Relaxed crystal structures

RbNaH2S2 (I4/m), relaxed in HSE06:
{"group": "I4/m", "cell": {"a": 7.92, "c": 8.327}, "sites": [["Rb", "4e", 0, 0, 0.2313], ["Na", "4d", 0, 0.5, 0.25], ["H", "8h", 0.2688, 0.323, 0], ["S", "8h", 0.1668, 0.6636, 0]]}

LiHS (Ama2), relaxed in HSE06:
{"group": "Ama2", "cell": {"a": 6.111, "b": 5.581, "c": 5.554}, "sites": [["Li", "4a", 0, 0, 0], ["S", "4b", 0.25, 0.7635, 0.2658], ["H", "4b", 0.25, 0.9327, 0.4379]]}

LiOH (P4/nmm), relaxed in HSE06:
{"group": "P4/nmm", "origin": 1, "cell": {"a": 3.524, "c": 4.551}, "sites": [["Li", "2a", 0, 0, 0], ["O", "2c", 0, 0.5, 0.1846], ["H", "2c", 0, 0.5, 0.3948]]}

H2O (Cmc21), relaxed in HSE06:
{"group": "Cmc2_1", "cell": {"a": 4.416, "b": 7.745, "c": 7.236}, "sites": [["O", "4a", 0, 0.6634, 0.0631], ["O", "4a", 0.5, 0.8321, -0.0612], ["H", "4a", 0, 0.6621, 0.1989], ["H", "4a", 0, 0.5421, 0.0228], ["H", "8b", 0.678, 0.7689, -0.0156]]}

NH4F (P63mc), relaxed in HSE06:
{"group": "P6_3mc", "cell": {"a": 4.428, "c": 7.173}, "sites": [["F", "2b", "1/3", "2/3", 0], ["N", "2b", "1/3", "2/3", 0.3768], ["H", "2b", "1/3", "2/3", 0.2319], ["H", "6c", 0.4612, 0.5388, 0.4249]]}

LiOH (Ama2), relaxed in HSE06:
{"group": "Ama2", "cell": {"a": 5.072, "b": 4.288, "c": 4.267}, "sites": [["Li", "4a", 0, 0, 0], ["O", "4b", 0.25, 0.7737, 0.2783], ["H", "4b", 0.25, 0.9349, 0.4364]]}

Be3H4F2 (C2), relaxed in HSE06:
{"group": "C2", "cell": {"a": 7.245, "b": 4.678, "c": 4.822, "beta": 90.84}, "sites": [["Be", "2a", 0, 0.455, 0], ["Be", "4c", 0.2696, 0.2358, 0.3193], ["H", "4c", 0.1464, 0.2672, 0.0806], ["H", "4c", 0.052, 0.6349, 0.7781], ["F", "4c", 0.3071, 0.5188, 0.4723]]}

Be3H4F2 (C2), relaxed in HSE06:
{"group": "C2", "cell": {"a": 7.944, "b": 4.31, "c": 4.857, "beta": 84.5}, "sites": [["Be", "2a", 0, 0.455, 0], ["Be", "4c", 0.2649, 0.2406, 0.3371], ["F", "4c", 0.1335, 0.2517, 0.1235], ["H", "4c", 0.0691, 0.658, 0.7799], ["H", "4c", 0.2966, 0.5485, 0.4349]]}

BeH2 (P3221), relaxed in HSE06:
{"group": "P3_221", "cell": {"a": 4.186, "c": 4.553}, "sites": [["Be", "3a", 0.4725, 0, "2/3"], ["H", "6c", 0.3858, 0.2706, 0.7649]]}

Be3H4F2 (C2), relaxed in HSE06:
{"group": "C2", "cell": {"a": 6.263, "b": 6.627, "c": 5.023, "beta": 103.6}, "sites": [["Be", "2a", 0, 0.217, 0], ["Be", "4c", 0.1114, 0.8861, 0.7953], ["F", "2a", 0, 0.7804, 0], ["F", "2b", 0, 0.8243, 0.5], ["H", "4c", 0.0961, 0.105, 0.8167], ["H", "4c", 0.1556, 0.3482, 0.1652]]}

Be3H4F2 (C2), relaxed in r2SCAN:
{"group": "C2", "cell": {"a": 7.163, "b": 4.631, "c": 4.79, "beta": 90.61}, "sites": [["Be", "2a", 0, 0.455, 0], ["Be", "4c", 0.2717, 0.2423, 0.3183], ["H", "4c", 0.1496, 0.2662, 0.0753], ["H", "4c", 0.0476, 0.6342, 0.772], ["F", "4c", 0.3098, 0.5328, 0.4648]]}

Be3H4Cl2 (C2), relaxed in HSE06:
{"group": "C2", "cell": {"a": 5.525, "b": 9.428, "c": 4.596, "beta": 96.53}, "sites": [["Be", "2a", 0, 0.2217, 0], ["Be", "4c", 0.1354, 0.8923, 0.7717], ["Cl", "4c", 0.223, 0.0987, 0.787], ["H", "2a", 0, 0.8494, 0], ["H", "2b", 0, 0.8503, 0.5], ["H", "4c", 0.3591, 0.8117, 0.7883]]}

LiOH·H2O (C2/m), relaxed in HSE06:
{"group": "C2/m", "cell": {"a": 7.485, "b": 8.243, "c": 3.206, "beta": 111.4}, "sites": [["Li", "4h", 0, 0.3476, 0.5], ["O", "4i", 0.2863, 0, 0.3802], ["O", "4g", 0, 0.2073, 0], ["H", "4i", 0.2688, 0, 0.6631], ["H", "8j", 0.1118, 0.1329, 0.1332]]}

Be3H4Cl2 (P1), relaxed in HSE06:
{"group": "P1", "cell": {"a": 5.048, "b": 4.439, "c": 5.563, "alpha": 93.22, "beta": 70.52, "gamma": 87.25}, "sites": [["Be", "1a", 0.967, 0.77, 0.184], ["Be", "1a", 0.2395, 0.2302, 0.0068], ["Be", "1a", 0.7729, -0.0489, 0.8335], ["Cl", "1a", 0.1259, 0.1699, 0.6969], ["Cl", "1a", 0.7108, 0.7006, 0.5425], ["H", "1a", 0.0769, 1.0571, 0.2054], ["H", "1a", 0.7924, 0.7529, 1.0255], ["H", "1a", 0.5361, 0.1676, 0.9577], ["H", "1a", 0.2011, 0.5449, 0.101]]}

Be3H4Cl2 (P1), relaxed in HSE06:
{"group": "P1", "cell": {"a": 5.953, "b": 4.41, "c": 5.014, "alpha": 91.19, "beta": 67.21, "gamma": 83.31}, "sites": [["Be", "1a", 0.948, 0.771, 0.228], ["Be", "1a", 0.1908, 0.2134, 1.0224], ["Be", "1a", 0.8241, -0.0063, 0.7904], ["Cl", "1a", 0.1397, 0.1831, 0.6532], ["Cl", "1a", 0.5285, 0.3259, 0.9456], ["H", "1a", 0.164, 0.9187, 0.1391], ["H", "1a", 0.8093, 0.8232, 0.0442], ["H", "1a", 0.0077, 0.4452, 0.215], ["H", "1a", 0.8065, 0.8332, 0.5418]]}

Be3H4ClF (P1), relaxed in HSE06:
{"group": "P1", "cell": {"a": 5.686, "b": 4.447, "c": 4.599, "alpha": 90.54, "beta": 77.18, "gamma": 82.77}, "sites": [["Be", "1a", 0.971, 0.775, 0.226], ["Be", "1a", 0.1723, 0.2218, 1.0044], ["Be", "1a", 0.8215, 0.0133, 0.7788], ["F", "1a", 0.0362, 0.1983, 0.752], ["Cl", "1a", 0.5132, 0.3179, 0.8354], ["H", "1a", 0.1752, 0.9428, 0.1659], ["H", "1a", 0.8023, 0.8256, 0.0364], ["H", "1a", 0.0564, 0.4607, 0.2205], ["H", "1a", 0.8305, 0.8209, 0.5239]]}

Be3H4Cl2 (P1), relaxed in HSE06:
{"group": "P1", "cell": {"a": 4.443, "b": 5.338, "c": 5.363, "alpha": 89.57, "beta": 83.87, "gamma": 87.33}, "sites": [["Be", "1a", 0.963, 0.802, 0.17], ["Be", "1a", 0.2248, 0.1707, -0.0078], ["Be", "1a", 0.7766, 0.0267, 0.8101], ["Cl", "1a", 0.1246, 0.4531, 0.2414], ["Cl", "1a", 0.6741, 0.9142, 0.4717], ["H", "1a", 0.0386, 0.1782, 0.7888], ["H", "1a", 0.2199, 0.9513, 0.1431], ["H", "1a", 0.7843, 0.8035, 0.9629], ["H", "1a", 0.5322, 0.2012, 0.8923]]}

Be3H4ClF (P1), relaxed in HSE06:
{"group": "P1", "cell": {"a": 4.704, "b": 4.349, "c": 5.411, "alpha": 100.11, "beta": 83.63, "gamma": 92.72}, "sites": [["Be", "1a", 0.995, 0.778, 0.159], ["Be", "1a", 0.2259, 0.231, -0.0049], ["Be", "1a", 0.8046, -0.038, 0.8107], ["Cl", "1a", 0.7433, 0.6959, 0.4695], ["F", "1a", 0.5416, 0.1619, 0.9048], ["H", "1a", 0.0601, 0.1531, 0.7816], ["H", "1a", 0.1283, 0.0814, 0.2102], ["H", "1a", 0.8105, 0.7269, 0.9655], ["H", "1a", 0.2203, 0.5621, 0.0917]]}

Be3H4F2 (P1), relaxed in r2SCAN:
{"group": "P1", "cell": {"a": 4.573, "b": 4.65, "c": 4.615, "alpha": 109.37, "beta": 79.01, "gamma": 96.75}, "sites": [["Be", "1a", 0.98, 0.799, 0.196], ["Be", "1a", 0.2541, 0.2231, 1.0176], ["Be", "1a", 0.833, 0.9303, 0.7757], ["F", "1a", 0.5868, 0.1569, 0.9497], ["F", "1a", 0.2261, 0.5718, 0.1205], ["H", "1a", 0.1256, 0.0788, 0.7377], ["H", "1a", 0.0952, 0.1126, 0.2664], ["H", "1a", 0.821, 0.7059, 0.9319], ["H", "1a", 0.767, 0.7693, 0.4636]]}

Be3H4F2 (P1), relaxed in r2SCAN:
{"group": "P1", "cell": {"a": 4.787, "b": 4.233, "c": 4.802, "alpha": 97.22, "beta": 78.66, "gamma": 91.07}, "sites": [["Be", "1a", 0.989, 0.784, 0.18], ["Be", "1a", 0.2172, 0.2349, 0.9528], ["Be", "1a", 0.8028, 0.9497, 0.7754], ["F", "1a", 0.5261, 0.1416, 0.8069], ["F", "1a", 0.8532, 0.725, 0.4887], ["H", "1a", 0.0379, 0.1717, 0.7485], ["H", "1a", 0.1258, 0.0899, 0.2088], ["H", "1a", 0.7707, 0.7627, 1.0125], ["H", "1a", 0.218, 0.5716, 0.0431]]}

Be3H4F2 (P1), relaxed in PBE0:
{"group": "P1", "cell": {"a": 4.76, "b": 4.407, "c": 4.796, "alpha": 97.93, "beta": 84.66, "gamma": 87.4}, "sites": [["Be", "1a", 0.989, 0.784, 0.18], ["Be", "1a", 0.1901, 0.2255, 0.9701], ["Be", "1a", 0.777, 0.9705, 0.77], ["F", "1a", 0.4792, 0.1306, 0.7997], ["F", "1a", 0.8375, 0.7719, 0.4768], ["H", "1a", -0.0231, 0.2084, 0.7795], ["H", "1a", 0.1513, 0.0536, 0.2031], ["H", "1a", 0.7805, 0.7684, 0.983], ["H", "1a", 0.2019, 0.5376, 0.1027]]}

Be3H4ClF (P1), relaxed in r2SCAN:
{"group": "P1", "cell": {"a": 4.653, "b": 4.305, "c": 5.388, "alpha": 100.69, "beta": 82.25, "gamma": 94.38}, "sites": [["Be", "1a", 0.995, 0.778, 0.159], ["Be", "1a", 0.2373, 0.2368, -0.0057], ["Be", "1a", 0.8138, -0.0444, 0.8096], ["Cl", "1a", 0.7327, 0.6825, 0.4708], ["F", "1a", 0.559, 0.169, 0.9129], ["H", "1a", 0.0815, 0.1421, 0.7741], ["H", "1a", 0.1233, 0.0917, 0.2126], ["H", "1a", 0.8117, 0.7209, 0.9655], ["H", "1a", 0.2297, 0.5735, 0.0838]]}

Be3H4ClF (P1), relaxed in HSE06:
{"group": "P1", "cell": {"a": 4.622, "b": 4.382, "c": 5.443, "alpha": 97.68, "beta": 78.19, "gamma": 89.1}, "sites": [["Be", "1a", 0.995, 0.778, 0.159], ["Be", "1a", 0.2485, 0.2302, -0.0191], ["Be", "1a", 0.8026, 0.9672, 0.8021], ["Cl", "1a", 0.7215, 0.7114, 0.4868], ["F", "1a", 0.0892, 0.145, 0.7594], ["H", "1a", 0.5622, 0.1855, 0.9129], ["H", "1a", 0.13, 0.0676, 0.1921], ["H", "1a", 0.8124, 0.7486, 0.9766], ["H", "1a", 0.2328, 0.5522, 0.0819]]}

Be3H4ClF (P1), relaxed in HSE06:
{"group": "P1", "cell": {"a": 5.056, "b": 4.298, "c": 5.143, "alpha": 88.56, "beta": 63.46, "gamma": 83}, "sites": [["Be", "1a", 0.964, 0.79, 0.202], ["Be", "1a", 0.2597, 0.2359, -0.0298], ["Be", "1a", 0.8022, 0.0461, 0.7892], ["Cl", "1a", 0.1874, 0.2509, 0.6178], ["F", "1a", 0.7985, 0.8655, 0.5347], ["H", "1a", 0.2385, 0.9255, 0.0773], ["H", "1a", 0.7881, 0.8676, 1.0417], ["H", "1a", 0.5546, 0.2991, 0.9026], ["H", "1a", 0.0329, 0.4527, 0.1773]]}
